Relaxed structures: Pm-3m NiAl(110) on Fd-3m Ge(110)

2 cells of NiAl(110) on 1 of Ge(110), with [1-10] along [1-10]; the film is strained by −1.0% and −1.0% in the plane and +0.7% along its normal. The learned potential PET-MAD placed the film on the substrate, for up to three pairs of terminations. DFT then relaxed up to 6 Å on each side of the interface, with the rest of the substrate held and the rest of the film rigid, and the same atoms of each slab alone.

The interface (12 Al, 22 Ge, 2 H and 12 Ni atoms), relaxed in r2SCAN+rVV10:
48
Lattice="4.0008 0 0 0 5.658 0 0 0 48" pbc="T T F"
H 0.011 1.942 7.222
H 2.002 5.136 7.218
Ge 0.004 2.852 8.464
Ge 2.004 4.229 8.464
Ge 2.004 0.001 10.435
Ge 0.004 1.418 10.435
Ge 0.002 2.829 12.438
Ge 2.003 4.246 12.437
Ge 2 0 14.438
Ge 0 1.415 14.438
Ge 0 2.829 16.438
Ge 2 4.244 16.438
Ge 2 0 18.439
Ge 0 1.415 18.439
Ge 0 2.829 20.439
Ge 2 4.244 20.439
Ge 2 0 22.44
Ge 0 1.415 22.44
Ge 3.983 2.825 24.433
Ge 1.983 4.234 24.447
Ge 3.975 1.38 26.411
Ge 1.976 5.642 26.449
Ge 0.003 2.761 28.412
Ge 1.935 4.324 28.541
Al 3.45 1.273 30.529
Ni 1.39 2.716 30.61
Ni 1.498 5.49 30.616
Al 3.465 4.153 30.694
Al 1.443 1.303 32.602
Ni 3.432 2.701 32.629
Ni 3.457 5.57 32.624
Al 1.446 4.123 32.651
Al 3.439 1.3 34.668
Ni 1.453 2.712 34.663
Al 3.442 4.13 34.663
Ni 1.428 5.549 34.663
Al 1.436 1.301 36.702
Ni 3.436 2.715 36.71
Al 1.436 4.13 36.702
Ni 3.436 5.544 36.71
Al 3.436 1.301 38.743
Ni 1.436 2.715 38.691
Al 3.436 4.13 38.743
Ni 1.436 5.544 38.691
Ni 3.435 2.715 40.677
Ni 3.435 5.544 40.677
Al 1.435 1.302 40.828
Al 1.435 4.131 40.828

The strained slab of Pm-3m NiAl(110) alone (12 Al and 12 Ni atoms), relaxed in r2SCAN+rVV10:
24
Lattice="4.0008 0 0 0 5.658 0 0 0 24" pbc="T T F"
Al 3.422 1.265 6.799
Al 3.422 4.093 6.799
Ni 1.422 2.679 7.019
Ni 1.422 5.508 7.019
Al 1.422 1.265 8.933
Ni 3.423 2.679 8.946
Al 1.422 4.093 8.933
Ni 3.423 5.508 8.946
Al 3.423 1.264 10.972
Ni 1.423 2.679 10.954
Al 3.423 4.093 10.972
Ni 1.423 5.508 10.954
Al 1.423 1.265 13.008
Ni 3.423 2.679 13.016
Al 1.423 4.093 13.008
Ni 3.423 5.508 13.016
Al 3.423 1.265 15.049
Ni 1.423 2.679 14.997
Al 3.423 4.094 15.049
Ni 1.423 5.508 14.997
Ni 3.422 2.679 16.983
Ni 3.422 5.508 16.983
Al 1.422 1.266 17.134
Al 1.422 4.095 17.134
